Relaxed point defects in CoIr8 (I4/mmm)

Each is one defect in a periodic cell, named by the atoms that it adds and removes. Nearby atoms may have rearranged, and its site needn't be the most stable one. Unless it was free, the lattice is the bulk crystal's, which may come from another functional.

Sn in place of one Co atom (Co7Ir64Sn, net moment 1 μB), relaxed in r2SCAN:
72
Lattice="0 -8.0963 -7.6387 8.0963 0 -7.6387 16.1926 -16.1926 -15.2773" pbc="T T T"
Ir 22.906 -22.906 -28.6
Ir 21.581 -21.581 -26.725
Co 20.241 -20.241 -24.83
Ir 18.891 -18.891 -22.916
Ir 14.826 -20.234 -21.007
Ir 17.559 -20.234 -21.007
Ir 20.234 -17.559 -21.007
Ir 14.845 -17.54 -21.006
Ir 17.54 -17.54 -21.006
Ir 14.845 -14.845 -21.006
Ir 17.54 -14.845 -21.006
Ir 20.234 -14.826 -21.007
Ir 13.485 -18.901 -19.107
Ir 16.193 -18.879 -19.104
Ir 13.506 -16.193 -19.104
Co 16.193 -16.193 -19.101
Ir 18.879 -16.193 -19.104
Ir 13.485 -13.485 -19.107
Ir 16.193 -13.506 -19.104
Ir 18.901 -13.485 -19.107
Ir 12.137 -17.559 -17.186
Ir 14.809 -17.576 -17.232
Ir 12.137 -14.826 -17.186
Ir 14.809 -14.809 -17.232
Ir 17.576 -14.809 -17.232
Co 12.144 -12.144 -17.191
Ir 14.826 -12.137 -17.186
Ir 17.559 -12.137 -17.186
Ir 10.756 -16.193 -15.277
Ir 13.446 -16.193 -15.277
Ir 10.795 -13.494 -15.277
Ir 13.488 -13.488 -15.277
Ir 16.193 -13.446 -15.277
Ir 10.8 -10.8 -15.277
Ir 13.494 -10.795 -15.277
Ir 16.193 -10.756 -15.277
Ir 6.73 -12.151 -13.369
Ir 9.463 -12.151 -13.369
Co 12.144 -12.144 -13.363
Ir 12.151 -9.463 -13.369
Ir 12.151 -6.73 -13.369
Ir 6.713 -9.479 -13.323
Ir 9.479 -9.479 -13.323
Ir 9.479 -6.713 -13.323
Ir 8.096 -10.783 -11.451
Ir 5.41 -8.096 -11.451
Co 8.096 -8.096 -11.453
Ir 10.783 -8.096 -11.451
Ir 8.096 -5.41 -11.451
Ir 5.388 -10.804 -11.447
Ir 10.804 -10.804 -11.447
Ir 10.804 -5.388 -11.447
Ir 4.055 -9.463 -9.547
Ir 6.749 -9.443 -9.549
Ir 9.443 -9.443 -9.549
Ir 4.055 -6.73 -9.547
Ir 6.749 -6.749 -9.549
Ir 9.443 -6.749 -9.549
Ir 6.73 -4.055 -9.547
Ir 9.463 -4.055 -9.547
Ir 2.747 -8.096 -7.639
Ir 5.437 -8.096 -7.639
Co 8.096 -8.096 -7.639
Ir 2.704 -5.392 -7.639
Ir 5.398 -5.398 -7.639
Ir 8.096 -5.437 -7.639
Ir 5.392 -2.704 -7.639
Ir 8.096 -2.747 -7.639
Co 4.048 -4.048 -5.725
Ir 2.708 -2.708 -3.83
Ir 1.383 -1.383 -1.954
Sn 0 0 0

Sn in place of one Ir atom (Co8Ir63Sn, net moment 0.6 μB), relaxed in r2SCAN:
72
Lattice="0 -8.0963 -7.6387 8.0963 0 -7.6387 16.1926 -16.1926 -15.2773" pbc="T T T"
Ir 22.944 -22.942 -28.649
Ir 21.598 -21.585 -26.74
Co 20.286 -20.197 -24.893
Ir 16.2 -18.879 -22.915
Ir 18.884 -18.845 -22.915
Ir 14.823 -20.239 -21.008
Ir 17.528 -20.218 -20.978
Ir 20.249 -17.553 -21.007
Ir 14.845 -17.541 -21.007
Ir 17.54 -17.532 -21.003
Ir 14.855 -14.847 -21.003
Ir 17.548 -14.838 -20.998
Ir 20.241 -14.825 -21.001
Ir 13.494 -18.892 -19.097
Ir 16.192 -18.872 -19.092
Ir 13.515 -16.194 -19.091
Co 16.196 -16.191 -19.098
Ir 18.883 -16.193 -19.096
Ir 13.502 -13.489 -19.09
Ir 16.193 -13.503 -19.096
Ir 18.898 -13.489 -19.09
Ir 12.153 -17.553 -17.184
Ir 14.847 -17.54 -17.196
Ir 17.518 -14.869 -17.225
Ir 12.145 -14.825 -17.189
Ir 14.847 -14.846 -17.181
Co 12.141 -12.149 -17.189
Ir 14.823 -12.143 -17.183
Ir 17.528 -12.122 -17.212
Co 8.1 -16.19 -15.276
Ir 10.781 -16.179 -15.276
Ir 13.508 -16.188 -15.276
Ir 8.112 -13.51 -15.276
Ir 10.8 -13.491 -15.276
Ir 13.483 -13.491 -15.276
Ir 16.15 -13.51 -15.276
Ir 8.103 -10.783 -15.276
Ir 10.799 -10.808 -15.276
Ir 13.491 -10.799 -15.276
Ir 10.78 -8.14 -15.276
Ir 6.737 -12.137 -13.369
Ir 9.465 -12.145 -13.363
Co 12.141 -12.149 -13.363
Ir 12.148 -9.467 -13.369
Ir 6.75 -9.444 -13.356
Ir 9.444 -9.443 -13.371
Ir 9.421 -6.773 -13.327
Ir 12.168 -6.762 -13.34
Ir 5.398 -10.796 -11.455
Ir 8.096 -10.776 -11.461
Ir 10.802 -10.789 -11.462
Ir 5.419 -8.098 -11.461
Co 8.099 -8.095 -11.454
Ir 10.787 -8.097 -11.456
Ir 8.097 -5.407 -11.456
Ir 10.801 -5.393 -11.462
Ir 4.072 -6.762 -9.574
Ir 9.452 -6.742 -9.554
Ir 9.465 -4.049 -9.551
Ir 4.052 -9.467 -9.544
Ir 6.749 -9.445 -9.546
Ir 9.444 -9.435 -9.549
Ir 6.759 -6.751 -9.549
Ir 6.737 -4.041 -9.545
Co 0.004 -8.094 -7.637
Ir 5.411 -8.091 -7.637
Sn 2.737 -5.361 -7.637
Ir 5.446 -5.407 -7.637
Ir 5.398 -2.7 -7.637
Co 4.093 -4.005 -5.659
Ir 2.705 -2.692 -3.813
Ir 1.348 -1.347 -1.903
